Relaxed structures: I4/mcm Ta2Si(101) on Fm-3m TaN(100)

3 cells of Ta2Si(101) on 8 of TaN(100), with [010] along [011]; the film is strained by +4.0% and +0.9% in the plane and −1.4% along its normal. The learned potential PET-MAD placed the film on the substrate, for up to three pairs of terminations. DFT then relaxed up to 6 Å on each side of the interface, with the rest of the substrate held and the rest of the film rigid, and the same atoms of each slab alone.

The interface (48 N, 18 Si and 84 Ta atoms), relaxed in r2SCAN+rVV10:
150
Lattice="-6.2063 0 0 -3.1032 -12.4126 0 0 0 38.4" pbc="T T F"
N -6.484 -9.41 7.515
N -3.381 -9.41 7.515
N -6.484 -6.307 7.515
N -3.381 -6.307 7.515
N -6.484 -3.204 7.515
N -3.381 -3.204 7.515
N -3.381 -0.101 7.515
N -0.277 -0.101 7.515
Ta -8.037 -10.965 7.876
Ta -4.934 -10.965 7.876
Ta -8.037 -7.862 7.876
Ta -4.934 -7.862 7.876
Ta -4.934 -4.759 7.876
Ta -1.831 -4.759 7.876
Ta -4.934 -1.655 7.876
Ta -1.831 -1.655 7.876
Ta -6.444 -9.388 9.801
Ta -3.341 -9.388 9.801
Ta -6.444 -6.285 9.801
Ta -3.341 -6.285 9.801
Ta -6.444 -3.182 9.801
Ta -3.341 -3.182 9.801
Ta -3.341 -0.079 9.801
Ta -0.238 -0.079 9.801
N -7.995 -10.936 10.052
N -4.892 -10.936 10.052
N -7.995 -7.833 10.052
N -4.892 -7.833 10.052
N -4.892 -4.73 10.052
N -1.789 -4.73 10.052
N -4.892 -1.627 10.052
N -1.789 -1.627 10.052
N -6.507 -9.402 12.056
N -3.404 -9.402 12.056
N -6.507 -6.299 12.056
N -3.404 -6.299 12.056
N -6.507 -3.196 12.056
N -3.404 -3.196 12.056
N -3.404 -0.093 12.056
N -0.301 -0.093 12.056
Ta -8.05 -10.951 12.267
Ta -4.947 -10.951 12.267
Ta -8.05 -7.848 12.267
Ta -4.947 -7.848 12.267
Ta -4.947 -4.744 12.267
Ta -1.844 -4.744 12.267
Ta -4.947 -1.641 12.267
Ta -1.844 -1.641 12.267
Ta -6.628 -9.452 14.29
Ta -3.244 -9.437 14.279
Ta -3.538 -6.351 14.319
Ta -6.305 -6.285 14.307
N -1.849 -4.92 14.31
Ta -6.591 -3.153 14.313
Ta -3.169 -3.121 14.286
Ta -0.208 -0.06 14.254
Ta -3.359 -0.046 14.252
N -4.968 -8.067 14.366
N -4.841 -4.544 14.37
N -4.91 -10.909 14.482
N -8.004 -7.723 14.467
N -4.887 -1.675 14.461
N -1.773 -1.47 14.587
N -8.021 -11.035 14.651
Ta -1.635 -4.713 16.4
N -6.482 -12.393 16.538
N -3.491 -9.423 16.519
Ta -4.886 -7.735 16.478
N -6.509 -6.387 16.546
Ta -5.02 -4.778 16.474
N -3.363 -3.27 16.492
N -6.404 -3.058 16.48
N -6.435 -9.372 16.586
Ta -8.122 -7.918 16.646
N -3.327 -6.222 16.572
Ta -4.765 -1.565 16.644
N -0.227 -0.08 16.582
Ta -4.929 -11.005 16.762
Ta -1.9 -1.592 16.791
Ta -8.06 -10.812 16.913
N -4.905 -7.766 18.547
N -1.706 -4.835 18.476
N -4.976 -4.64 18.609
N -7.912 -7.665 18.739
Ta -3.211 -3.263 18.713
Ta -6.693 -3.114 18.651
N -4.961 -1.854 18.745
N -4.884 -10.893 18.796
Ta -3.232 -9.322 18.822
Ta -0.332 -0.21 18.831
Ta -6.544 -9.386 18.895
Ta -3.376 -6.19 18.962
N -2.063 -1.508 19.041
N -7.9 -11.128 19.061
Ta -6.309 -6.231 19.185
Ta -3.79 -0.433 19.758
Ta -5.029 -3.368 20.844
Ta -4.766 -11.096 20.882
Ta -1.879 -7.415 20.95
Si -2.758 -4.75 21.093
Ta -1.766 -2.179 21.206
Ta -7.964 -10.529 21.29
Si -5.855 -8.74 21.26
Si -5.946 -0.549 21.275
Ta -4.897 -6.342 21.707
Ta -3.724 -8.876 22.734
Ta -6.907 -4.693 22.719
Ta -3.761 -0.637 22.668
Si -5.928 -10.503 23.087
Si -2.738 -6.367 23.13
Si -5.928 -2.221 23.061
Ta -3.828 -3.872 23.391
Ta -3.809 -12.113 23.49
Ta -6.898 -8.045 23.54
Ta -7.997 -10.519 24.691
Ta -4.864 -6.378 24.687
Ta -1.802 -2.239 24.657
Si -5.938 -12.177 25.007
Si -2.828 -8.034 25.039
Si -5.917 -3.887 25.003
Ta -4.895 -9.71 25.349
Ta -1.783 -5.545 25.354
Ta -4.884 -1.427 25.35
Ta -3.783 -12.163 26.584
Ta -6.886 -8.025 26.584
Ta -3.783 -3.888 26.584
Si -2.784 -9.659 26.956
Si -5.887 -5.521 26.956
Si -2.784 -1.384 26.956
Ta -6.891 -11.28 27.303
Ta -3.788 -7.143 27.303
Ta -6.891 -3.005 27.303
Ta -4.898 -9.672 28.517
Ta -1.795 -5.535 28.517
Ta -4.898 -1.397 28.517
Si -8.997 -11.344 28.84
Si -5.894 -7.207 28.84
Si -2.791 -3.069 28.84
Ta -8.019 -8.793 29.233
Ta -4.916 -4.656 29.233
Ta -1.812 -0.518 29.233
Ta -6.846 -11.241 30.3
Ta -3.743 -7.104 30.3
Ta -6.846 -2.966 30.3
Ta -3.841 -10.266 30.88
Si -5.903 -8.689 30.941
Ta -6.944 -6.128 30.88
Si -2.8 -4.552 30.941
Ta -3.841 -1.991 30.88
Si -5.903 -0.414 30.941

The strained slab of I4/mcm Ta2Si(101) alone (18 Si and 36 Ta atoms), relaxed in r2SCAN+rVV10:
54
Lattice="-6.2063 0 0 -3.1032 -12.4126 0 0 0 23.04" pbc="T T F"
Si -5.904 -8.996 6.509
Si -2.801 -4.858 6.509
Si -5.904 -0.721 6.509
Ta -4.694 -11.37 6.595
Ta -7.798 -7.233 6.595
Ta -4.695 -3.095 6.595
Ta -8.083 -10.612 7.221
Ta -4.98 -6.474 7.221
Ta -1.877 -2.337 7.221
Ta -3.787 -8.919 8.211
Ta -6.891 -4.781 8.211
Ta -3.788 -0.643 8.211
Si -5.896 -10.528 8.63
Si -2.793 -6.39 8.63
Si -5.896 -2.252 8.63
Ta -3.792 -12.192 8.966
Ta -6.895 -8.054 8.966
Ta -3.792 -3.917 8.966
Ta -7.999 -10.56 10.211
Ta -4.896 -6.423 10.211
Ta -1.793 -2.285 10.211
Si -5.921 -12.206 10.532
Si -2.817 -8.068 10.532
Si -5.921 -3.931 10.532
Ta -4.889 -9.726 10.897
Ta -1.786 -5.589 10.897
Ta -4.889 -1.451 10.897
Ta -3.779 -12.189 12.117
Ta -6.882 -8.051 12.117
Ta -3.779 -3.914 12.117
Si -2.78 -9.685 12.489
Si -5.884 -5.548 12.489
Si -2.78 -1.41 12.489
Ta -6.887 -11.307 12.837
Ta -3.784 -7.169 12.837
Ta -6.887 -3.032 12.837
Ta -4.894 -9.699 14.05
Ta -1.791 -5.561 14.05
Ta -4.894 -1.424 14.05
Si -8.993 -11.371 14.374
Si -5.89 -7.233 14.374
Si -2.787 -3.096 14.374
Ta -8.015 -8.82 14.766
Ta -4.912 -4.682 14.766
Ta -1.809 -0.545 14.766
Ta -6.843 -11.268 15.833
Ta -3.74 -7.13 15.833
Ta -6.843 -2.993 15.833
Ta -3.837 -10.292 16.413
Ta -6.94 -6.155 16.413
Ta -3.837 -2.017 16.413
Si -5.9 -8.716 16.474
Si -2.796 -4.578 16.474
Si -5.9 -0.441 16.474
